Relaxed point defects in Mg2HgTe3 (Cc)

Each is one defect in a periodic cell, named by the atoms that it adds and removes. Nearby atoms may have rearranged, and its site needn't be the most stable one. Unless it was free, the lattice is the bulk crystal's, which may come from another functional.

One interstitial Ni atom (Hg8Mg16NiTe24, charge +2, atomic moments summing to 1.7 μB), relaxed in r2SCAN+rVV10:
49
Lattice="6.6228 -6.8543 -7.4737 6.6228 6.8543 -7.4737 9.2107 -6.8543 7.4803" pbc="T T T"
Mg 11.875 -1.156 -11.254
Te 10.59 -3.408 -10.292
Te 14.486 -1.335 -10.262
Te 10.662 1.127 -10.288
Mg 6.724 -5.754 -7.494
Mg 14.611 -5.747 -7.533
Mg 10.567 -3.425 -7.54
Hg 14.633 -0.912 -7.471
Mg 10.614 1.051 -7.533
Te 17.199 -5.689 -6.564
Te 13.212 -3.489 -6.517
Te 9.316 -1.187 -6.544
Te 13.191 1.23 -6.474
Te 9.23 3.236 -6.505
Te 9.468 -5.753 -6.393
Ni 12.03 -5.667 -5.641
Mg 5.308 -3.465 -3.765
Mg 9.314 -1.106 -3.785
Hg 5.291 1.171 -3.8
Mg 13.275 -8.045 -3.696
Hg 17.182 -5.727 -3.724
Mg 13.285 -3.407 -3.686
Mg 9.339 3.348 -3.733
Hg 13.278 1.123 -3.592
Hg 8.895 -5.72 -3.443
Te 11.85 -5.724 -2.976
Te 15.89 -8.068 -2.859
Te 3.971 -1.179 -2.934
Te 11.921 -10.25 -2.776
Te 15.883 -3.394 -2.804
Te 11.909 -1.194 -2.816
Te 7.957 1.117 -2.817
Te 7.883 -3.258 -2.725
Hg 3.694 -1.356 -0.188
Mg 11.983 -10.343 -0.011
Hg 15.843 -8.052 -0.02
Mg 11.886 -5.739 -0.036
Mg 15.851 -3.462 -0.03
Hg 11.949 -1.123 0.028
Mg 7.957 -3.416 0.053
Te 14.505 -5.722 0.837
Te 14.598 -10.393 0.947
Te 10.654 -8.051 0.887
Te 10.59 -3.473 0.886
Te 14.645 -1.157 0.938
Te 6.493 -1.074 0.955
Mg 10.541 -8.004 3.668
Mg 10.593 -3.464 3.67
Te 9.358 -5.724 4.698

One interstitial Ni atom (Hg8Mg16NiTe24, charge +4, atomic moments summing to 1.6 μB), loosely relaxed in r2SCAN+rVV10:
49
Lattice="6.6228 -6.8543 -7.4737 6.6228 6.8543 -7.4737 9.2107 -6.8543 7.4803" pbc="T T T"
Mg 11.617 -1.142 -11.065
Te 14.459 -1.069 -10.938
Te 10.571 1.236 -10.288
Te 10.558 -3.497 -10.247
Mg 10.636 0.998 -7.554
Mg 14.633 -5.686 -7.51
Mg 10.623 -3.373 -7.504
Mg 6.73 3.353 -7.548
Hg 14.491 -1.125 -6.837
Te 9.276 -1.169 -6.572
Te 13.205 1.27 -6.557
Te 9.387 3.363 -6.605
Te 9.326 -5.706 -6.511
Te 17.224 -5.625 -6.479
Te 13.203 -3.533 -6.528
Te 5.841 5.728 -6.297
Ni 8.347 -8.06 -5.935
Mg 13.188 -7.991 -3.765
Mg 5.331 -3.421 -3.779
Mg 9.309 -1.073 -3.8
Mg 9.294 3.388 -3.789
Mg 17.165 -10.282 -3.674
Mg 13.218 -3.474 -3.735
Hg 5.355 1.092 -3.705
Hg 13.173 1.275 -3.683
Hg 17.06 -5.689 -3.596
Hg 9.321 -5.43 -3.525
Te 3.975 -1.177 -2.877
Te 11.942 -1.148 -2.896
Te 11.834 -10.168 -2.771
Te 15.805 -8.026 -2.809
Te 11.953 -5.729 -2.759
Te 15.816 -3.315 -2.807
Te 7.895 -3.223 -2.76
Te 8.011 1.168 -2.822
Hg 11.35 -1.123 -0.204
Mg 15.904 -12.447 -0.079
Hg 4.181 -1.092 -0.099
Mg 11.925 -10.257 -0.011
Mg 11.9 -5.721 0.014
Mg 8.032 -3.41 0.007
Hg 15.782 -7.973 0.058
Te 14.522 -10.308 0.934
Te 10.622 -7.996 0.942
Te 14.537 -5.648 0.924
Te 6.756 -1.117 0.938
Te 10.616 -3.484 1.008
Mg 10.554 -7.95 3.72
Te 9.234 -5.708 4.656

One interstitial Ni atom (Hg8Mg16NiTe24), loosely relaxed in r2SCAN+rVV10:
49
Lattice="6.6228 -6.8543 -7.4737 6.6228 6.8543 -7.4737 9.2107 -6.8543 7.4803" pbc="T T T"
Mg 11.922 -1.1 -11.285
Te 10.592 -3.345 -10.336
Te 14.525 -1.218 -10.309
Te 10.636 1.158 -10.311
Mg 14.58 -5.736 -7.596
Mg 10.608 -3.405 -7.577
Mg 6.738 -5.748 -7.548
Hg 14.449 -1.22 -7.457
Mg 10.625 1.153 -7.536
Mg 6.647 3.442 -7.494
Hg 6.66 -1.133 -7.427
Ni 11.791 -5.939 -6.745
Te 17.18 -5.626 -6.582
Te 9.372 -1.123 -6.569
Te 13.237 1.19 -6.57
Te 9.271 3.381 -6.571
Te 13.142 -3.648 -6.48
Te 9.309 -5.554 -6.445
Mg 5.319 -3.445 -3.805
Mg 9.302 -1.118 -3.801
Mg 9.318 3.441 -3.788
Mg 13.222 -7.928 -3.669
Hg 17.129 -5.702 -3.735
Mg 13.214 -3.468 -3.696
Hg 5.274 1.143 -3.715
Hg 13.207 1.146 -3.711
Hg 9.186 -5.676 -3.567
Te 3.956 -1.205 -2.912
Te 8.002 1.162 -2.878
Te 11.907 -10.216 -2.795
Te 15.858 -8.033 -2.802
Te 15.834 -3.366 -2.791
Te 7.895 -3.291 -2.776
Te 11.899 -1.186 -2.822
Te 11.902 -5.696 -2.7
Hg 3.921 -1.17 -0.053
Mg 11.966 -10.273 -0.014
Mg 7.92 -3.381 -0.011
Hg 11.855 -1.112 0.04
Mg 11.865 -5.744 0.067
Te 14.589 -10.37 0.905
Te 10.566 -8.055 0.917
Te 14.519 -5.664 0.907
Te 10.534 -3.459 0.936
Te 14.587 -1.116 0.902
Te 6.735 -1.065 1.035
Mg 10.541 -8.002 3.679
Mg 10.56 -3.414 3.706
Te 9.304 -5.71 4.644

One interstitial Ni atom (Hg8Mg16NiTe24, charge +1, atomic moments summing to 0.9 μB), loosely relaxed in r2SCAN+rVV10:
49
Lattice="6.6228 -6.8543 -7.4737 6.6228 6.8543 -7.4737 9.2107 -6.8543 7.4803" pbc="T T T"
Mg 11.956 -1.12 -11.194
Mg 15.893 -3.432 -11.107
Te 10.613 -3.371 -10.254
Te 10.65 1.152 -10.268
Te 14.545 -1.188 -10.212
Mg 14.592 -5.735 -7.467
Mg 10.581 -3.438 -7.493
Mg 10.586 1.106 -7.513
Hg 6.617 -1.159 -7.439
Hg 14.448 -1.169 -7.365
Te 17.225 -5.656 -6.53
Te 13.178 -3.547 -6.509
Te 9.317 -1.157 -6.527
Te 13.192 1.225 -6.55
Ni 8.075 5.709 -6.537
Te 9.218 -5.705 -6.408
Te 9.228 3.388 -6.442
Mg 9.312 -1.11 -3.756
Mg 17.226 -10.262 -3.729
Mg 13.201 -7.975 -3.728
Hg 17.158 -5.756 -3.68
Mg 13.26 -3.476 -3.742
Mg 5.35 -3.449 -3.733
Hg 5.317 1.16 -3.693
Hg 13.209 1.234 -3.712
Hg 9.233 -5.671 -3.472
Te 3.974 -1.187 -2.87
Te 11.961 -1.173 -2.891
Te 15.828 -8.058 -2.808
Te 15.867 -3.387 -2.815
Te 7.999 1.123 -2.763
Te 11.884 -10.197 -2.735
Te 11.956 -5.705 -2.74
Te 7.94 -3.3 -2.739
Mg 15.826 -12.559 -0.08
Mg 15.829 -3.467 -0.067
Hg 4.035 -1.129 -0.073
Hg 11.652 -1.15 -0.126
Mg 11.932 -10.237 0.039
Mg 11.911 -5.771 0.029
Mg 7.973 -3.408 0.034
Te 14.533 -5.684 0.942
Te 14.54 -10.35 0.974
Te 10.56 -8.006 0.962
Te 10.599 -3.499 0.969
Te 14.659 -1.158 0.959
Te 6.649 -1.14 0.97
Mg 10.543 -7.974 3.728
Te 9.288 -5.679 4.649

One interstitial Ni atom (Hg8Mg16NiTe24, charge +3, atomic moments summing to 1 μB), loosely relaxed in r2SCAN+rVV10:
49
Lattice="6.6228 -6.8543 -7.4737 6.6228 6.8543 -7.4737 9.2107 -6.8543 7.4803" pbc="T T T"
Ni 14.81 -1.108 -13.129
Mg 11.808 -1.136 -11.182
Te 14.565 -1.149 -10.471
Te 10.585 -3.434 -10.268
Te 10.583 1.151 -10.24
Mg 14.619 -5.705 -7.472
Mg 10.587 -3.4 -7.511
Mg 10.536 1.09 -7.477
Hg 14.514 -1.138 -7.084
Te 13.191 -3.521 -6.553
Te 13.177 1.225 -6.577
Te 9.291 -5.737 -6.473
Te 17.224 -5.643 -6.472
Te 9.279 -1.172 -6.541
Te 9.305 3.488 -6.528
Mg 13.188 -8.034 -3.753
Mg 5.266 -3.48 -3.757
Mg 13.242 -3.454 -3.756
Mg 9.27 -1.135 -3.78
Hg 5.334 1.157 -3.761
Hg 13.204 1.227 -3.699
Mg 9.255 3.336 -3.697
Hg 17.084 -5.741 -3.59
Hg 9.302 -5.554 -3.425
Te 3.95 -1.167 -2.928
Te 11.927 -1.167 -2.897
Te 11.848 -10.232 -2.782
Te 15.815 -8.089 -2.831
Te 11.998 -5.725 -2.793
Te 15.837 -3.364 -2.811
Te 7.864 -3.302 -2.78
Te 7.974 1.092 -2.777
Hg 4.212 -1.054 -0.182
Hg 11.458 -1.123 -0.165
Mg 15.848 -12.496 -0.062
Mg 15.876 -3.49 -0.057
Mg 11.943 -10.306 -0.018
Hg 15.813 -8.022 0
Mg 11.924 -5.73 -0.017
Mg 7.995 -3.446 -0.009
Te 10.631 -8.016 0.897
Te 14.547 -5.694 0.896
Te 14.522 -10.33 0.958
Te 10.598 -3.514 0.954
Te 6.739 -1.151 0.954
Te 14.815 -1.143 1.006
Mg 10.513 -7.986 3.697
Mg 10.578 -3.453 3.736
Te 9.263 -5.714 4.649
